Relaxed surfaces of HfCu4Te4 (R3m)

Miller indices refer to the conventional cell with roughly a = 8.5 Å, c = 10.4 Å. A slab's termination, or an adsorbate's site, needn't be the most stable one. Unless it was free, the lattice is the bulk crystal's, which may come from another functional.

A (10-11) slab (12 Cu, 3 Hf and 12 Te atoms), relaxed in r2SCAN+rVV10 with the first 13 atoms held:
27
Lattice="5.9711 0 0 0.076 5.9707 0 0 0 31.623" pbc="T T F"
Cu 0.101 0.1 12.183
Cu 4.485 4.429 13.47
Te 4.537 1.718 13.555
Te 1.776 4.514 13.555
Cu 3.164 0.137 15.128
Hf 0.154 0.152 15.143
Cu 0.177 3.162 15.128
Te 1.731 1.709 16.681
Te 4.613 4.554 16.729
Cu 0.177 0.175 18.153
Cu 4.561 4.504 19.44
Te 4.613 1.793 19.525
Te 1.852 4.589 19.525
Te 4.467 1.494 7.411
Te 1.55 4.448 7.411
Cu 3.612 3.567 8.56
Hf 0.018 0.018 9.108
Cu 2.996 0.014 9.052
Cu 0.052 2.995 9.052
Te 1.612 1.592 10.638
Te 4.526 4.468 10.791
Hf 0.226 0.223 21.097
Cu 3.266 0.173 21.114
Cu 0.215 3.264 21.114
Te 1.873 1.849 22.639
Te 4.69 4.631 22.822
Cu 0.287 0.283 23.725

A (10-11) slab (24 Cu, 6 Hf and 24 Te atoms), relaxed in r2SCAN+rVV10 with the first 30 atoms held:
54
Lattice="5.9711 0 0 -0.152 11.9413 0 0 0 32.9106" pbc="T T F"
Te 4.461 1.491 12.047
Te 1.579 4.336 11.999
Te 4.385 7.462 12.047
Te 1.503 10.307 11.999
Cu 0.025 5.871 13.47
Cu -0.051 11.842 13.47
Te 1.7 1.456 14.843
Cu 4.409 1.542 14.758
Te 4.461 4.252 14.843
Te 1.624 7.427 14.843
Cu 4.333 7.513 14.758
Te 4.385 10.223 14.843
Cu 0.101 2.809 16.415
Hf 0.078 5.818 16.431
Cu 3.088 5.834 16.415
Cu 0.025 8.78 16.415
Hf 0.002 11.789 16.431
Cu 3.012 11.805 16.415
Te 4.537 1.416 18.017
Te 1.655 4.261 17.969
Te 4.461 7.387 18.017
Te 1.579 10.232 17.969
Cu 0.101 5.796 19.44
Cu 0.025 11.767 19.44
Cu 4.485 1.467 20.728
Cu 4.409 7.438 20.728
Te 1.776 1.381 20.813
Te 4.537 4.177 20.813
Te 1.7 7.352 20.813
Te 4.461 10.148 20.813
Cu 5.698 0.303 7.848
Te 4.459 4.36 8.746
Te 1.493 7.431 8.721
Te 1.625 1.593 8.81
Te 4.264 10.324 8.785
Cu 4.172 1.856 9.313
Cu 3.864 7.886 9.524
Cu 2.998 5.778 10.399
Hf 0.004 5.896 10.405
Cu 0.042 8.849 10.392
Cu 2.901 11.847 10.435
Cu 0.073 2.942 10.455
Hf -0.078 11.871 10.456
Cu 0.164 2.732 22.371
Hf 0.155 5.745 22.387
Cu 3.188 5.784 22.402
Cu 0.107 8.691 22.382
Hf 0.084 11.704 22.444
Cu 3.074 11.708 22.364
Te 4.587 1.35 23.918
Te 1.789 4.133 23.938
Te 1.667 10.13 23.92
Te 4.529 7.337 24.054
Cu 0.198 5.721 25.006

A (02-21) slab (16 Cu, 4 Hf and 16 Te atoms), relaxed in r2SCAN+rVV10 with the first 14 atoms held:
36
Lattice="8.3906 0 0 -4.1953 7.3903 0 0 0 27.9899" pbc="T T F"
Hf 0 5.012 11.894
Te 0 0.092 12.589
Te 4.195 0.171 12.779
Te 2.231 3.711 12.806
Te 6.16 3.711 12.806
Cu 0 2.576 13.579
Cu -2.126 6.255 13.625
Cu 2.126 6.255 13.625
Cu 4.195 4.744 14.365
Hf 0 0.126 15.327
Te 4.195 2.596 16.021
Te 0 2.675 16.211
Te -1.965 6.216 16.239
Te 1.965 6.216 16.239
Hf 4.195 2.47 8.462
Te 1.944 1.18 9.187
Te 6.446 1.18 9.187
Te 0 5.036 9.197
Te 4.195 5.008 9.234
Cu 4.195 0.173 10.167
Cu 2.088 3.673 10.155
Cu 6.303 3.673 10.155
Cu 0 2.182 10.849
Cu 4.195 2.536 11.245
Cu 4.195 5.083 16.96
Cu 2.139 1.365 17.106
Cu 6.251 1.365 17.106
Cu 0 6.841 17.897
Hf 4.195 2.726 18.753
Te 4.195 5.37 19.559
Te 1.91 1.504 19.724
Te 6.48 1.504 19.724
Cu -2.067 4.035 19.864
Cu 2.067 4.035 19.864
Te 0 5.355 20.078
Cu 4.195 0.439 20.169
